Relaxed structures from a DFT study of these cases:
- interstitial Cl in HfSi2 (Cmcm)
- off-center Cl on Hf's site in HfSi2 (Cmcm)
- Cl on Si's site in HfSi2 (Cmcm)

They can include metastable forms and reference structures, such as a clean host or a free molecule. Learned potentials proposed many of the starting structures, and made any amorphous part.

A periodic cell (ClHf72Si144), relaxed in r2SCAN:
217
Lattice="-10.9708 0 10.9216 -10.9708 0 -10.9216 0 -14.5954 10.9216" pbc="T T T"
Hf -10.948 -1.567 -8.189
Si -10.964 -3.657 -6.369
Si -12.79 -0.812 -6.368
Si -9.126 -0.811 -6.357
Si -12.796 -3.648 -4.552
Hf -14.624 -1.544 -4.554
Si -10.969 -6.528 -4.547
Si -9.14 -3.651 -4.543
Hf -10.965 -1.551 -4.546
Hf -7.307 -1.546 -4.543
Si -10.966 -8.088 -2.729
Hf -12.789 -5.752 -2.734
Hf -9.146 -5.756 -2.724
Si -10.965 -3.654 -2.727
Si -7.313 -3.658 -2.727
Si -14.624 -3.647 -2.738
Si -16.448 -0.775 -2.736
Si -12.795 -0.779 -2.732
Si -9.138 -0.784 -2.73
Si -5.485 -0.79 -2.728
Si -10.825 -10.931 -1.021
Si -14.638 -6.384 -0.961
Hf -12.855 -8.793 -0.937
Hf -9.115 -8.826 -0.908
Si -10.973 -6.553 -0.9
Si -7.309 -6.52 -0.913
Si -9.144 -3.651 -0.906
Si -16.45 -3.639 -0.92
Si -12.793 -3.637 -0.916
Si -5.486 -3.65 -0.906
Hf -18.263 -1.562 -0.92
Hf -7.313 -1.553 -0.91
Hf -3.659 -1.558 -0.91
Hf -14.621 -1.544 -0.916
Hf -10.97 -1.544 -0.913
Hf -10.766 -13.176 0.91
Cl -12.618 -11.657 0.91
Si -9.157 -10.956 0.91
Si -14.569 -10.023 0.91
Si -11.004 -8.149 0.91
Si -7.299 -8.065 0.91
Si -14.656 -7.749 0.91
Hf -9.14 -5.755 0.91
Hf -5.479 -5.757 0.91
Hf -16.481 -5.714 0.91
Hf -12.794 -5.725 0.91
Si -18.287 -3.651 0.91
Si -7.313 -3.659 0.91
Si -3.658 -3.66 0.91
Si -14.626 -3.633 0.91
Si -10.961 -3.648 0.91
Si -20.057 -0.848 0.91
Si -16.445 -0.773 0.91
Si -12.797 -0.773 0.91
Si -9.146 -0.779 0.91
Si -5.488 -0.77 0.91
Si -1.819 -0.792 0.91
Si -12.784 -13.888 2.73
Si -9.075 -13.879 2.749
Si -7.29 -10.944 2.735
Hf -16.483 -8.808 2.723
Hf -9.115 -8.826 2.729
Hf -5.477 -8.84 2.733
Si -10.973 -6.553 2.72
Si -18.294 -6.512 2.741
Si -7.309 -6.52 2.733
Si -3.654 -6.523 2.731
Si -20.106 -3.655 2.737
Si -9.144 -3.651 2.726
Si -16.45 -3.639 2.74
Si -12.793 -3.637 2.736
Si -5.486 -3.65 2.726
Si -1.824 -3.649 2.732
Hf -18.263 -1.562 2.74
Hf -7.313 -1.553 2.731
Hf -3.659 -1.558 2.73
Hf -14.621 -1.544 2.736
Hf -10.97 -1.544 2.733
Si -10.825 -10.931 2.841
Hf -12.855 -8.793 2.757
Si -14.638 -6.384 2.781
Si -14.685 -10.938 3.009
Hf -10.952 -13.066 4.541
Si -12.76 -10.95 4.534
Si -10.966 -8.088 4.55
Si -7.31 -8.072 4.548
Si -14.642 -8.039 4.55
Hf -9.146 -5.756 4.544
Hf -5.482 -5.754 4.549
Si -10.965 -3.654 4.548
Si -7.313 -3.658 4.547
Si -3.655 -3.657 4.545
Si -5.485 -0.79 4.548
Hf -14.617 -13.078 4.559
Hf -7.291 -13.056 4.564
Si -5.479 -10.951 4.552
Si -16.513 -10.934 4.582
Si -9.116 -10.943 4.56
Si -18.296 -8.068 4.556
Si -3.655 -8.07 4.555
Hf -20.117 -5.757 4.557
Hf -12.789 -5.752 4.555
Hf -1.825 -5.754 4.552
Hf -16.471 -5.741 4.569
Si -18.286 -3.656 4.563
Si -14.624 -3.647 4.559
Si -16.448 -0.775 4.556
Si -12.795 -0.779 4.552
Si -9.138 -0.784 4.55
Si -16.453 -13.825 6.363
Si -12.786 -13.834 6.362
Si -9.136 -13.831 6.368
Si -5.482 -13.825 6.379
Si -18.29 -10.938 6.381
Si -14.625 -10.941 6.378
Si -10.958 -10.942 6.381
Si -7.32 -10.938 6.361
Si -3.654 -10.941 6.364
Hf -20.111 -8.835 6.364
Hf -16.463 -8.832 6.375
Hf -12.801 -8.845 6.365
Hf -9.141 -8.835 6.378
Hf -5.493 -8.832 6.367
Hf -1.831 -8.845 6.377
Si -18.291 -6.523 6.38
Si -14.628 -6.507 6.377
Si -10.969 -6.528 6.367
Si -7.32 -6.523 6.362
Si -3.657 -6.507 6.365
Si -9.14 -3.651 6.363
Si -16.454 -3.643 6.382
Si -12.796 -3.648 6.373
Si -5.484 -3.643 6.36
Hf -10.965 -1.551 6.366
Hf -14.624 -1.544 6.374
Hf -7.307 -1.546 6.364
Hf -18.261 -13.056 8.178
Hf -14.621 -13.056 8.184
Hf -10.97 -13.055 8.185
Hf -3.646 -13.078 8.183
Hf -7.322 -13.049 8.189
Si -16.45 -10.951 8.19
Si -12.799 -10.951 8.189
Si -1.789 -10.95 8.208
Si -20.087 -10.943 8.182
Si -9.165 -10.948 8.179
Si -5.543 -10.934 8.16
Si -18.281 -8.072 8.193
Si -14.626 -8.07 8.187
Si -10.979 -8.071 8.187
Si -7.325 -8.068 8.186
Si -3.672 -8.039 8.192
Hf -16.453 -5.754 8.193
Hf -12.796 -5.754 8.19
Hf -9.146 -5.757 8.185
Hf -5.5 -5.741 8.173
Si -14.626 -3.657 8.197
Si -10.964 -3.657 8.19
Si -7.315 -3.656 8.179
Si -12.79 -0.812 8.189
Si -9.126 -0.811 8.177
Si -3.714 -10.938 9.733
Si -20.046 -13.879 9.992
Si -1.814 -13.888 10.012
Si -16.444 -13.824 10.009
Si -12.797 -13.822 10.008
Si -9.153 -13.83 10.007
Si -5.504 -13.831 10.007
Si -18.261 -10.944 10.007
Si -14.621 -10.946 10.01
Si -10.983 -10.943 10.011
Si -7.369 -10.931 9.98
Hf -16.448 -8.84 10.009
Hf -12.804 -8.841 10.008
Hf -9.162 -8.834 10.008
Hf -5.512 -8.808 10.019
Si -14.624 -6.523 10.011
Si -10.974 -6.52 10.01
Si -7.323 -6.512 10.001
Si -9.135 -3.655 10.005
Si -12.794 -3.649 10.009
Hf -10.948 -1.567 10.009
Hf -18.272 -13.054 11.832
Hf -14.622 -13.054 11.832
Hf -10.977 -13.055 11.832
Hf -7.347 -13.068 11.832
Hf -3.768 -12.977 11.832
Si -12.806 -10.95 11.832
Si -5.771 -10.96 11.832
Si -16.448 -10.949 11.832
Si -9.186 -10.943 11.832
Si -14.625 -8.07 11.832
Si -10.982 -8.066 11.832
Si -7.349 -8.049 11.832
Hf -12.799 -5.755 11.832
Hf -9.147 -5.754 11.832
Si -10.967 -3.662 11.832
Si -16.444 -13.824 13.655
Si -12.797 -13.822 13.655
Si -9.153 -13.83 13.656
Si -5.504 -13.831 13.657
Si -14.621 -10.946 13.653
Si -10.983 -10.943 13.653
Si -7.369 -10.931 13.684
Hf -12.804 -8.841 13.655
Hf -9.162 -8.834 13.655
Si -10.974 -6.52 13.653
Hf -14.621 -13.056 15.479
Hf -10.97 -13.055 15.478
Hf -7.322 -13.049 15.474
Si -12.799 -10.951 15.475
Si -9.165 -10.948 15.485
Si -10.979 -8.071 15.476
Si -12.786 -13.834 17.302
Si -9.136 -13.831 17.296
Si -10.958 -10.942 17.283
Hf -10.952 -13.066 19.122

A periodic cell (ClHf72Si144), relaxed in r2SCAN:
217
Lattice="-10.9708 0 10.9216 -10.9708 0 -10.9216 0 -14.5954 10.9216" pbc="T T T"
Hf -10.956 -1.565 -8.175
Si -10.959 -3.654 -6.365
Si -9.137 -0.773 -6.364
Si -12.788 -0.808 -6.347
Si -10.966 -6.514 -4.558
Si -12.792 -3.634 -4.553
Hf -7.31 -1.554 -4.55
Si -9.138 -3.647 -4.549
Hf -14.628 -1.544 -4.547
Hf -10.961 -1.544 -4.543
Si -10.962 -8.067 -2.744
Hf -9.145 -5.754 -2.729
Hf -12.784 -5.713 -2.733
Si -7.312 -3.658 -2.727
Si -14.628 -3.633 -2.731
Si -10.962 -3.644 -2.728
Si -16.458 -0.775 -2.724
Si -12.797 -0.775 -2.724
Si -9.139 -0.778 -2.725
Si -5.483 -0.804 -2.737
Hf -12.774 -8.803 -0.954
Si -10.979 -10.942 -0.867
Hf -9.141 -8.849 -0.909
Si -10.983 -6.543 -0.914
Si -7.318 -6.524 -0.912
Si -14.628 -6.415 -0.861
Si -9.148 -3.651 -0.908
Si -5.486 -3.652 -0.908
Si -16.461 -3.633 -0.902
Si -12.794 -3.633 -0.902
Hf -7.317 -1.56 -0.907
Hf -3.657 -1.558 -0.9
Hf -18.287 -1.541 -0.905
Hf -14.628 -1.541 -0.906
Hf -10.968 -1.541 -0.905
Hf -10.97 -13.064 0.924
Si -9.123 -10.95 0.923
Si -14.628 -8.11 0.882
Si -10.97 -8.088 0.918
Si -7.316 -8.073 0.903
Hf -9.148 -5.759 0.907
Hf -5.49 -5.755 0.905
Hf -16.467 -5.748 0.926
Hf -12.788 -5.748 0.926
Si -18.286 -3.652 0.912
Si -14.628 -3.65 0.917
Si -10.969 -3.652 0.912
Si -7.32 -3.662 0.914
Si -3.657 -3.661 0.914
Si -20.114 -0.781 0.92
Si -16.458 -0.781 0.91
Si -12.798 -0.781 0.91
Si -9.141 -0.781 0.92
Si -5.499 -0.837 0.947
Si -1.815 -0.837 0.947
Si -12.674 -10.941 1.043
Si -9.142 -13.823 2.737
Si -14.628 -10.949 2.709
Si -7.325 -10.938 2.712
Hf -16.457 -8.828 2.75
Hf -12.798 -8.828 2.75
Hf -9.134 -8.834 2.732
Hf -5.487 -8.831 2.718
Si -18.291 -6.529 2.733
Si -14.628 -6.535 2.726
Si -10.964 -6.529 2.733
Si -7.322 -6.52 2.72
Si -3.657 -6.501 2.715
Si -20.106 -3.653 2.733
Si -9.149 -3.653 2.733
Si -5.492 -3.652 2.731
Si -1.822 -3.652 2.731
Si -16.456 -3.647 2.735
Si -12.8 -3.647 2.735
Hf -7.328 -1.565 2.746
Hf -18.285 -1.549 2.733
Hf -14.628 -1.54 2.733
Hf -10.971 -1.549 2.733
Si -12.759 -13.863 2.777
Si -10.958 -10.937 2.754
Hf -3.657 -1.576 2.756
Hf -7.316 -13.049 4.549
Si -9.151 -10.946 4.547
Si -5.522 -10.939 4.504
Si -7.319 -8.065 4.542
Si -3.657 -8.03 4.538
Hf -5.504 -5.746 4.534
Hf -1.81 -5.746 4.534
Si -3.657 -3.652 4.549
Si -16.464 -0.791 4.547
Si -12.792 -0.791 4.547
Hf -14.628 -13.062 4.557
Hf -10.957 -13.054 4.576
Si -16.457 -10.955 4.567
Si -12.798 -10.955 4.567
Si -18.282 -8.073 4.554
Si -14.628 -8.07 4.559
Si -10.973 -8.073 4.554
Hf -20.111 -5.758 4.553
Hf -16.457 -5.757 4.551
Hf -12.799 -5.757 4.551
Hf -9.144 -5.758 4.553
Si -18.283 -3.657 4.554
Si -14.628 -3.656 4.551
Si -10.972 -3.657 4.554
Si -7.325 -3.654 4.556
Si -9.148 -0.773 4.558
Si -5.496 -0.808 4.574
Si -3.657 -10.961 6.089
Si -7.349 -10.928 6.319
Hf -5.482 -8.81 6.34
Hf -1.832 -8.81 6.34
Si -3.657 -6.38 6.314
Si -16.46 -13.826 6.378
Si -12.796 -13.826 6.378
Si -9.136 -13.822 6.381
Si -5.494 -13.836 6.367
Si -18.283 -10.943 6.378
Si -14.628 -10.944 6.375
Si -10.973 -10.943 6.378
Hf -20.105 -8.836 6.363
Hf -16.456 -8.841 6.377
Hf -12.799 -8.841 6.377
Hf -9.15 -8.836 6.363
Si -18.283 -6.521 6.374
Si -14.628 -6.519 6.374
Si -10.972 -6.521 6.374
Si -7.318 -6.514 6.363
Si -16.456 -3.651 6.373
Si -12.799 -3.651 6.373
Si -9.146 -3.647 6.373
Si -5.493 -3.634 6.368
Hf -10.974 -1.554 6.371
Hf -14.628 -1.548 6.367
Hf -7.323 -1.544 6.379
Hf -3.657 -13.015 8.116
Si -5.772 -10.941 8.145
Si -1.542 -10.941 8.145
Hf -18.287 -13.057 8.199
Hf -14.628 -13.056 8.193
Hf -10.969 -13.057 8.199
Hf -7.321 -13.076 8.21
Si -20.096 -10.951 8.195
Si -16.453 -10.954 8.195
Si -12.802 -10.954 8.195
Si -9.16 -10.951 8.195
Si -3.657 -10.038 8.244
Si -18.286 -8.073 8.192
Si -14.628 -8.072 8.191
Si -10.969 -8.073 8.192
Si -7.323 -8.067 8.178
Si -3.657 -7.762 8.17
Hf -16.456 -5.756 8.192
Hf -12.799 -5.756 8.192
Hf -9.139 -5.754 8.193
Hf -5.501 -5.713 8.188
Si -14.628 -3.658 8.193
Si -10.972 -3.658 8.194
Si -7.322 -3.644 8.193
Si -12.802 -0.804 8.184
Si -9.146 -0.778 8.197
Si -5.491 -13.921 10.035
Si -1.823 -13.921 10.035
Si -20.112 -13.829 10.022
Si -16.457 -13.821 10.015
Si -12.798 -13.821 10.015
Si -9.143 -13.829 10.022
Si -18.28 -10.944 10.014
Si -14.628 -10.943 10.01
Si -10.975 -10.944 10.014
Hf -16.456 -8.84 10.01
Hf -12.799 -8.84 10.01
Hf -9.144 -8.849 10.013
Hf -5.511 -8.803 9.968
Si -14.628 -6.523 10.009
Si -10.967 -6.524 10.01
Si -7.302 -6.543 10.008
Si -12.799 -3.652 10.014
Si -9.136 -3.651 10.014
Hf -10.967 -1.56 10.015
Si -7.306 -10.942 10.055
Cl -3.657 -11.642 10.203
Hf -18.286 -13.055 11.835
Hf -14.628 -13.056 11.83
Hf -10.97 -13.055 11.835
Hf -7.315 -13.064 11.846
Si -16.454 -10.95 11.824
Si -12.801 -10.95 11.824
Si -9.162 -10.95 11.845
Si -14.628 -8.067 11.826
Si -10.969 -8.073 11.825
Si -7.315 -8.088 11.839
Hf -12.795 -5.755 11.827
Hf -9.136 -5.759 11.828
Si -10.965 -3.662 11.836
Hf -3.657 -13.197 12.026
Si -5.61 -10.941 11.965
Si -16.464 -13.829 13.649
Si -12.791 -13.829 13.649
Si -14.628 -10.934 13.622
Si -10.959 -10.938 13.633
Hf -12.798 -8.831 13.64
Si -10.963 -6.52 13.642
Si -5.526 -13.863 13.699
Si -9.143 -13.823 13.658
Si -7.327 -10.937 13.676
Hf -9.151 -8.834 13.654
Hf -14.628 -13.077 15.447
Si -12.763 -10.939 15.426
Hf -7.328 -13.054 15.498
Hf -10.969 -13.049 15.471
Si -9.133 -10.946 15.468
Si -10.966 -8.065 15.464
Si -10.936 -10.928 17.241
Si -12.791 -13.836 17.288
Si -9.149 -13.822 17.302
Hf -10.963 -13.076 19.131

A periodic cell (ClHf71Si144), relaxed in r2SCAN:
216
Lattice="-10.9708 0 10.9216 -10.9708 0 -10.9216 0 -14.5954 10.9216" pbc="T T T"
Hf -10.969 -1.551 -8.188
Si -10.972 -3.66 -6.371
Si -12.801 -0.786 -6.368
Si -9.145 -0.786 -6.373
Si -9.14 -3.645 -4.55
Si -10.972 -6.539 -4.546
Si -12.801 -3.655 -4.55
Hf -14.627 -1.554 -4.549
Hf -10.975 -1.555 -4.548
Hf -7.323 -1.541 -4.538
Si -10.967 -8.105 -2.73
Hf -12.802 -5.772 -2.73
Hf -9.143 -5.761 -2.73
Si -14.627 -3.667 -2.73
Si -10.973 -3.663 -2.73
Si -7.318 -3.651 -2.73
Si -16.453 -0.775 -2.73
Si -12.801 -0.776 -2.73
Si -9.154 -0.784 -2.73
Si -5.469 -0.673 -2.73
Si -10.914 -10.959 -0.858
Hf -12.8 -8.892 -0.904
Hf -9.126 -8.834 -0.902
Si -14.628 -6.554 -0.908
Si -10.972 -6.539 -0.915
Si -7.311 -6.512 -0.911
Si -16.453 -3.657 -0.911
Si -12.801 -3.655 -0.911
Si -9.14 -3.645 -0.911
Si -5.486 -3.629 -0.915
Hf -18.278 -1.556 -0.912
Hf -14.627 -1.554 -0.912
Hf -10.975 -1.555 -0.913
Hf -7.323 -1.541 -0.922
Hf -3.655 -1.517 -0.905
Hf -10.957 -13.067 0.922
Si -9.13 -10.941 0.918
Si -14.629 -8.102 0.922
Si -10.972 -8.077 0.913
Si -7.312 -8.059 0.907
Hf -16.455 -5.763 0.909
Hf -12.801 -5.762 0.909
Hf -9.143 -5.755 0.908
Hf -5.485 -5.746 0.908
Si -18.282 -3.66 0.912
Si -14.627 -3.657 0.915
Si -10.972 -3.66 0.91
Si -7.314 -3.648 0.905
Si -3.657 -3.639 0.897
Si -20.107 -0.789 0.916
Si -16.453 -0.785 0.908
Si -12.801 -0.786 0.907
Si -9.145 -0.786 0.912
Si -5.503 -0.729 0.89
Si -1.807 -0.741 0.896
Si -12.754 -10.963 0.96
Si -12.785 -13.835 2.745
Si -9.141 -13.824 2.732
Si -14.628 -10.926 2.75
Si -10.965 -10.934 2.741
Si -7.322 -10.933 2.719
Hf -16.466 -8.83 2.75
Hf -12.792 -8.832 2.748
Hf -9.143 -8.831 2.73
Hf -5.495 -8.83 2.711
Si -18.284 -6.515 2.729
Si -14.628 -6.521 2.731
Si -10.973 -6.514 2.728
Si -7.313 -6.515 2.732
Si -3.657 -6.521 2.73
Si -20.112 -3.651 2.731
Si -9.141 -3.651 2.729
Si -16.452 -3.643 2.733
Si -12.803 -3.643 2.732
Si -5.481 -3.643 2.728
Si -1.832 -3.643 2.729
Hf -10.969 -1.551 2.727
Hf -18.283 -1.55 2.731
Hf -14.628 -1.536 2.738
Hf -7.312 -1.55 2.73
Hf -3.657 -1.536 2.722
Hf -7.325 -13.063 4.541
Si -5.536 -10.958 4.494
Si -9.155 -10.939 4.543
Si -7.314 -8.078 4.548
Si -3.659 -8.102 4.539
Si -7.311 -3.66 4.549
Si -3.657 -3.657 4.546
Si -9.136 -0.789 4.545
Hf -10.969 -13.053 4.557
Hf -14.627 -13.049 4.552
Si -16.457 -10.945 4.565
Si -12.799 -10.945 4.564
Si -18.283 -8.059 4.554
Si -14.628 -8.061 4.558
Si -10.976 -8.057 4.552
Hf -20.113 -5.755 4.553
Hf -9.142 -5.756 4.551
Hf -5.484 -5.763 4.552
Hf -1.83 -5.762 4.552
Hf -16.456 -5.746 4.553
Hf -12.8 -5.746 4.552
Si -10.969 -3.65 4.553
Si -18.285 -3.648 4.556
Si -14.627 -3.639 4.564
Si -5.483 -0.785 4.553
Si -16.473 -0.729 4.571
Si -12.777 -0.741 4.565
Si -3.671 -10.914 6.136
Si -7.376 -10.949 6.323
Si -16.453 -13.825 6.37
Si -12.801 -13.825 6.371
Si -9.148 -13.836 6.368
Si -5.419 -13.744 6.394
Si -18.272 -10.938 6.372
Si -14.628 -10.938 6.375
Si -10.986 -10.937 6.371
Hf -5.488 -8.891 6.368
Hf -1.829 -8.892 6.365
Hf -20.096 -8.834 6.362
Hf -16.454 -8.833 6.375
Hf -12.803 -8.832 6.374
Hf -9.165 -8.83 6.362
Si -3.657 -6.554 6.368
Si -18.282 -6.512 6.372
Si -14.628 -6.508 6.373
Si -10.975 -6.51 6.371
Si -7.313 -6.539 6.375
Si -5.482 -3.657 6.372
Si -16.456 -3.629 6.376
Si -12.797 -3.63 6.375
Si -9.142 -3.647 6.371
Hf -7.307 -1.556 6.373
Hf -14.625 -1.517 6.366
Hf -10.956 -1.546 6.38
Hf -18.283 -13.051 8.191
Hf -14.628 -13.052 8.191
Hf -10.972 -13.049 8.191
Hf -7.354 -13.043 8.191
Cl -3.587 -12.237 8.191
Si -20.098 -10.94 8.191
Si -16.451 -10.947 8.191
Si -12.806 -10.946 8.191
Si -9.163 -10.936 8.191
Si -5.745 -10.9 8.191
Si -1.563 -10.891 8.191
Si -18.281 -8.059 8.191
Si -14.629 -8.058 8.191
Si -10.978 -8.057 8.191
Si -7.323 -8.107 8.191
Si -3.658 -8.098 8.191
Hf -9.142 -5.761 8.191
Hf -5.483 -5.772 8.191
Hf -16.453 -5.743 8.191
Hf -12.802 -5.743 8.191
Si -10.963 -3.653 8.191
Si -7.31 -3.664 8.191
Si -14.627 -3.631 8.191
Si -9.127 -0.79 8.191
Si -12.804 -0.688 8.191
Si -20.102 -13.842 10.017
Si -16.453 -13.825 10.012
Si -12.801 -13.825 10.012
Si -9.148 -13.836 10.014
Si -1.882 -13.77 9.994
Si -5.419 -13.744 9.988
Si -18.272 -10.938 10.011
Si -14.628 -10.938 10.008
Si -10.986 -10.937 10.011
Hf -5.488 -8.891 10.014
Hf -16.454 -8.833 10.008
Hf -12.803 -8.832 10.008
Hf -9.165 -8.83 10.021
Si -14.628 -6.508 10.01
Si -10.975 -6.51 10.011
Si -7.313 -6.539 10.008
Si -12.797 -3.63 10.007
Si -9.142 -3.647 10.012
Hf -10.956 -1.546 10.002
Si -7.376 -10.949 10.059
Si -3.671 -10.914 10.246
Hf -18.285 -13.053 11.826
Hf -10.969 -13.053 11.825
Hf -7.325 -13.063 11.841
Hf -14.627 -13.049 11.831
Si -16.457 -10.945 11.818
Si -12.799 -10.945 11.819
Si -9.155 -10.939 11.839
Si -14.628 -8.061 11.825
Si -10.976 -8.057 11.83
Si -7.314 -8.078 11.835
Hf -9.142 -5.756 11.831
Hf -12.8 -5.746 11.83
Si -10.969 -3.65 11.829
Hf -3.656 -13.045 11.893
Si -5.536 -10.958 11.888
Si -16.469 -13.833 13.638
Si -12.785 -13.835 13.638
Si -14.628 -10.926 13.633
Si -10.965 -10.934 13.642
Hf -12.792 -8.832 13.634
Si -9.141 -13.824 13.651
Si -5.498 -13.833 13.666
Si -7.322 -10.933 13.664
Hf -9.143 -8.831 13.652
Si -10.973 -6.514 13.654
Hf -14.627 -13.045 15.411
Si -12.754 -10.963 15.422
Hf -10.957 -13.067 15.461
Hf -7.314 -13.053 15.478
Si -9.13 -10.941 15.464
Si -10.972 -8.077 15.469
Si -10.914 -10.959 17.241
Si -12.853 -13.77 17.31
Si -9.131 -13.842 17.288
Hf -10.914 -13.052 19.113

A periodic cell (ClHf72Si143), relaxed in r2SCAN:
216
Lattice="-10.9708 0 10.9216 -10.9708 0 -10.9216 0 -14.5954 10.9216" pbc="T T T"
Hf -10.969 -1.543 -8.19
Si -10.972 -3.654 -6.369
Si -12.799 -0.781 -6.368
Si -9.143 -0.78 -6.368
Si -12.799 -3.647 -4.55
Hf -7.313 -1.546 -4.55
Si -10.979 -6.545 -4.545
Si -9.145 -3.651 -4.547
Hf -14.628 -1.547 -4.549
Hf -10.971 -1.547 -4.549
Si -10.991 -8.105 -2.73
Hf -12.799 -5.751 -2.73
Hf -9.141 -5.752 -2.73
Si -14.629 -3.655 -2.73
Si -10.97 -3.655 -2.73
Si -7.315 -3.657 -2.73
Si -16.456 -0.775 -2.73
Si -12.799 -0.778 -2.73
Si -9.142 -0.775 -2.73
Si -5.493 -0.771 -2.73
Hf -12.799 -8.86 -0.861
Hf -9.121 -8.829 -0.908
Si -14.619 -6.545 -0.916
Si -10.979 -6.545 -0.916
Si -7.308 -6.517 -0.907
Si -16.453 -3.651 -0.914
Si -9.145 -3.651 -0.914
Si -12.799 -3.647 -0.91
Si -5.486 -3.644 -0.91
Hf -18.285 -1.546 -0.911
Hf -14.628 -1.547 -0.911
Hf -10.971 -1.547 -0.911
Hf -7.313 -1.546 -0.911
Hf -3.657 -1.535 -0.91
Si -10.829 -10.945 -0.783
Hf -10.964 -13.066 0.927
Si -12.799 -10.967 0.888
Si -9.117 -10.948 0.932
Si -14.632 -8.078 0.913
Si -10.966 -8.078 0.913
Si -7.31 -8.067 0.911
Hf -16.453 -5.754 0.908
Hf -9.146 -5.754 0.908
Hf -5.481 -5.75 0.911
Hf -12.799 -5.749 0.914
Si -18.285 -3.655 0.911
Si -14.627 -3.654 0.908
Si -10.972 -3.654 0.908
Si -7.314 -3.655 0.911
Si -3.656 -3.648 0.909
Si -20.108 -0.779 0.912
Si -16.455 -0.78 0.907
Si -12.799 -0.781 0.907
Si -9.143 -0.78 0.907
Si -5.49 -0.779 0.912
Si -1.828 -0.772 0.914
Si -12.799 -13.825 2.737
Si -9.14 -13.825 2.733
Si -14.631 -10.944 2.743
Si -10.968 -10.944 2.743
Si -7.314 -10.942 2.73
Hf -16.46 -8.837 2.739
Hf -12.799 -8.847 2.724
Hf -9.138 -8.837 2.739
Hf -5.489 -8.837 2.722
Si -18.285 -6.517 2.73
Si -14.626 -6.521 2.73
Si -10.973 -6.521 2.73
Si -7.314 -6.517 2.73
Si -3.655 -6.521 2.731
Si -20.114 -3.646 2.733
Si -16.455 -3.646 2.728
Si -12.799 -3.647 2.726
Si -9.143 -3.646 2.728
Si -5.485 -3.646 2.733
Si -1.828 -3.647 2.735
Hf -18.285 -1.547 2.73
Hf -14.63 -1.543 2.729
Hf -10.969 -1.543 2.729
Hf -7.314 -1.547 2.73
Hf -3.659 -1.543 2.732
Hf -7.324 -13.057 4.547
Si -5.511 -10.948 4.529
Si -14.623 -8.071 4.549
Si -10.976 -8.071 4.549
Si -3.661 -8.078 4.548
Hf -16.452 -5.75 4.55
Hf -9.146 -5.75 4.55
Hf -1.828 -5.749 4.547
Si -16.461 -0.779 4.549
Si -12.799 -0.772 4.547
Si -9.137 -0.779 4.549
Hf -14.629 -13.057 4.556
Hf -10.97 -13.057 4.556
Si -16.453 -10.95 4.553
Si -12.799 -10.955 4.555
Si -9.145 -10.95 4.553
Si -18.281 -8.067 4.55
Si -7.318 -8.067 4.55
Hf -20.117 -5.754 4.553
Hf -12.799 -5.75 4.552
Hf -5.482 -5.754 4.553
Si -18.285 -3.655 4.55
Si -7.314 -3.655 4.55
Si -3.656 -3.654 4.553
Si -14.627 -3.648 4.552
Si -10.971 -3.648 4.552
Si -5.485 -0.78 4.554
Si -3.799 -10.945 6.244
Hf -1.828 -8.86 6.322
Si -16.456 -13.823 6.373
Si -12.799 -13.824 6.373
Si -9.142 -13.823 6.373
Si -5.493 -13.824 6.368
Si -18.265 -10.941 6.367
Si -14.623 -10.942 6.373
Si -10.976 -10.942 6.374
Si -7.333 -10.941 6.367
Hf -20.091 -8.829 6.369
Hf -16.449 -8.835 6.37
Hf -12.799 -8.84 6.37
Hf -9.149 -8.835 6.37
Hf -5.507 -8.829 6.369
Si -18.279 -6.517 6.367
Si -14.625 -6.52 6.371
Si -10.974 -6.52 6.371
Si -7.319 -6.517 6.367
Si -3.648 -6.545 6.377
Si -5.483 -3.651 6.375
Si -16.456 -3.644 6.371
Si -12.799 -3.637 6.371
Si -9.142 -3.644 6.371
Hf -14.628 -1.535 6.371
Hf -10.97 -1.535 6.371
Hf -7.315 -1.546 6.372
Hf -14.628 -13.053 8.191
Hf -10.971 -13.053 8.191
Hf -18.286 -13.044 8.191
Hf -7.313 -13.044 8.191
Hf -3.719 -13.045 8.191
Si -12.799 -10.951 8.191
Cl -1.828 -10.99 8.191
Si -20.131 -10.942 8.191
Si -16.449 -10.947 8.191
Si -9.15 -10.947 8.191
Si -5.468 -10.942 8.191
Si -18.274 -8.061 8.191
Si -14.623 -8.067 8.191
Si -10.975 -8.067 8.191
Si -7.325 -8.061 8.191
Si -3.637 -8.105 8.191
Hf -5.487 -5.752 8.191
Hf -16.449 -5.749 8.191
Hf -12.799 -5.746 8.191
Hf -9.149 -5.749 8.191
Si -7.313 -3.657 8.191
Si -14.628 -3.646 8.191
Si -10.97 -3.646 8.191
Si -12.799 -0.767 8.191
Si -9.134 -0.771 8.191
Si -20.105 -13.824 10.014
Si -16.456 -13.823 10.009
Si -12.799 -13.824 10.01
Si -9.142 -13.823 10.009
Si -5.493 -13.824 10.014
Si -1.828 -13.81 10.006
Si -18.265 -10.941 10.016
Si -14.623 -10.942 10.009
Si -10.976 -10.942 10.009
Si -7.333 -10.941 10.016
Hf -16.449 -8.835 10.013
Hf -12.799 -8.84 10.013
Hf -9.149 -8.835 10.013
Hf -5.507 -8.829 10.014
Si -14.625 -6.52 10.012
Si -10.974 -6.52 10.012
Si -7.319 -6.517 10.015
Si -12.799 -3.637 10.012
Si -9.142 -3.644 10.012
Hf -10.97 -1.535 10.011
Si -3.799 -10.945 10.138
Hf -18.275 -13.057 11.836
Hf -14.629 -13.057 11.827
Hf -10.97 -13.057 11.827
Hf -7.324 -13.057 11.836
Hf -3.664 -13.066 11.848
Si -16.453 -10.95 11.829
Si -12.799 -10.955 11.828
Si -9.145 -10.95 11.829
Si -14.623 -8.071 11.833
Si -10.976 -8.071 11.833
Si -7.318 -8.067 11.832
Hf -12.799 -5.75 11.831
Hf -9.146 -5.75 11.833
Si -10.971 -3.648 11.831
Si -5.511 -10.948 11.853
Si -16.459 -13.825 13.65
Si -12.799 -13.825 13.645
Si -9.14 -13.825 13.65
Si -14.631 -10.944 13.64
Si -10.968 -10.944 13.64
Hf -9.138 -8.837 13.643
Si -5.488 -13.825 13.654
Si -7.314 -10.942 13.652
Hf -12.799 -8.847 13.658
Si -10.973 -6.521 13.652
Hf -14.635 -13.066 15.456
Hf -10.964 -13.066 15.456
Hf -7.304 -13.057 15.468
Si -12.799 -10.967 15.494
Si -9.117 -10.948 15.451
Si -10.966 -8.078 15.47
Si -10.829 -10.945 17.166
Si -12.799 -13.81 17.298
Si -9.134 -13.824 17.29
Hf -10.908 -13.045 19.113
